Relaxed crystal structures

LaPdSbO6 (P312), relaxed in r2SCAN:
{"group": "P312", "cell": {"a": 5.232, "c": 5.237}, "sites": [["La", "1a", 0, 0, 0], ["Pd", "1d", "1/3", "2/3", 0.5], ["Sb", "1f", "2/3", "1/3", 0.5], ["O", "6l", 0.3673, 0.0014, 0.7107]]}

BiWSbO6 (C2), relaxed in HSEsol:
{"group": "C2", "cell": {"a": 16.273, "b": 5.55, "c": 5.43, "beta": 90.22}, "sites": [["Bi", "4c", 0.175, 0, 0.0188], ["W", "2a", 0, 0.5655, 0], ["W", "2b", 0, 0.0695, 0.5], ["Sb", "4c", 0.1733, 0.4699, 0.4818], ["O", "4c", 0.0126, 0.3589, 0.7519], ["O", "4c", 0.0116, 0.8653, 0.7476], ["O", "4c", 0.1118, 0.1395, 0.4524], ["O", "4c", 0.1095, 0.6364, 0.0487], ["O", "4c", 0.2444, 0.3137, 0.233], ["O", "4c", 0.2548, 0.8098, 0.2667]]}
